Relaxed crystal structures

Sc4GaTe3 (P2/c), relaxed in r2SCAN+rVV10:
{"group": "P2/c", "cell": {"a": 7.123, "b": 8.213, "c": 7.058, "beta": 109.3}, "sites": [["Sc", "4g", 0.2248, 0.1139, 0.0022], ["Sc", "4g", 0.2314, 0.35, 0.4785], ["Ga", "2e", 0, 0.1198, 0.25], ["Te", "2e", 0, 0.6212, 0.25], ["Te", "2f", 0.5, 0.3804, 0.25], ["Te", "2f", 0.5, 0.876, 0.25]]}

Sc5GeTe4 (R-3m), relaxed in r2SCAN+rVV10:
{"group": "R-3m", "cell": {"a": 4.077, "c": 50.753}, "sites": [["Ge", "3a", 0, 0, 0], ["Sc", "3b", 0, 0, 0.5], ["Sc", "6c", 0, 0, 0.0988], ["Sc", "6c", 0, 0, 0.3061], ["Te", "6c", 0, 0, 0.2006], ["Te", "6c", 0, 0, 0.398]]}

Sc4GaTe3 (Pm-3m), relaxed in r2SCAN+rVV10:
{"group": "Pm-3m", "cell": {"a": 5.784}, "sites": [["Ga", "1a", 0, 0, 0], ["Sc", "1b", 0.5, 0.5, 0.5], ["Sc", "3d", 0.5, 0, 0], ["Te", "3c", 0, 0.5, 0.5]]}
